Relaxed surfaces of SrK2Ru2O7 (I4/mmm)

Miller indices refer to the conventional cell with roughly a = 3.9 Å, c = 21.0 Å. A slab's termination, or an adsorbate's site, needn't be the most stable one. Unless it was free, the lattice is the bulk crystal's, which may come from another functional.

A (001) slab (4 K, 14 O, 4 Ru and 2 Sr atoms), relaxed in r2SCAN with the first 4 atoms held:
24
Lattice="5.5065 0 0 0 5.5065 0 0 0 23.6021" pbc="T T F"
Sr 0 0 11.801
O 2.753 0 11.801
O 0 2.753 11.801
Sr 2.753 2.753 11.801
K 0 0 7.797
K 2.753 2.753 7.797
O 2.753 0 7.922
O 0 2.753 7.922
Ru 2.753 0 9.756
Ru 0 2.753 9.756
O 1.377 1.377 9.911
O 4.13 1.377 9.911
O 1.377 4.13 9.911
O 4.13 4.13 9.911
O 1.377 1.377 13.691
O 4.13 1.377 13.691
O 1.377 4.13 13.691
O 4.13 4.13 13.691
Ru 2.753 0 13.846
Ru 0 2.753 13.846
O 2.753 0 15.68
O 0 2.753 15.68
K 0 0 15.805
K 2.753 2.753 15.805
